Relaxed surfaces of YWN2 (P-1)

Miller indices refer to the conventional cell with roughly a = 6.5 Å, b = 6.5 Å, c = 5.7 Å, alpha = 73.4°, beta = 73.4°, gamma = 60.0°. A slab's termination, or an adsorbate's site, needn't be the most stable one. Unless it was free, the lattice is the bulk crystal's, which may come from another functional.

A (111) slab (24 N, 12 W and 12 Y atoms), relaxed in r2SCAN with the first 16 atoms held:
48
Lattice="6.3866 0 0 3.143 6.4944 0 0 0 27.0363" pbc="T T F"
W 6.474 4.804 12.207
N 7.996 3.342 12.297
N 4.753 3.451 12.3
Y 3.183 1.665 12.383
Y 6.377 1.665 12.383
N 4.757 6.374 12.466
N 7.901 6.483 12.469
W 3.036 5.021 12.558
N 6.37 5.053 14.494
N 6.379 1.616 14.632
W 4.551 6.489 14.631
W 4.979 0.005 14.692
Y 1.572 3.247 14.662
Y 4.765 3.247 14.662
N 3.151 4.878 14.691
N 3.159 1.441 14.829
N 4.725 3.296 7.645
Y 6.243 5.013 7.671
N 4.716 0.262 7.76
N 7.874 3.119 7.814
Y 3.063 4.876 7.757
N 1.488 0.282 7.854
W 3.29 1.798 8.107
W 6.145 1.793 8.101
W 4.766 3.196 9.934
W 7.702 3.251 10.027
N 6.181 4.757 9.979
N 6.24 1.622 10.102
N 3.086 1.728 10.066
N 3.083 4.647 10.137
Y 4.649 6.441 10.143
Y 7.853 6.343 10.186
W 6.525 1.499 16.788
N 4.78 0.169 16.906
N 7.928 3.187 16.948
Y 6.348 4.914 16.898
N 1.629 0.038 16.976
N 4.824 3.014 16.956
Y 3.2 4.866 16.98
W 3.056 1.65 17.098
W 1.702 3.056 18.933
N 6.449 1.697 19.025
W 4.509 3.178 18.965
N 6.277 4.549 19.2
Y 4.811 0.03 19.265
N 3.119 1.594 19.378
N 3.044 4.673 19.383
Y 4.75 6.345 19.387
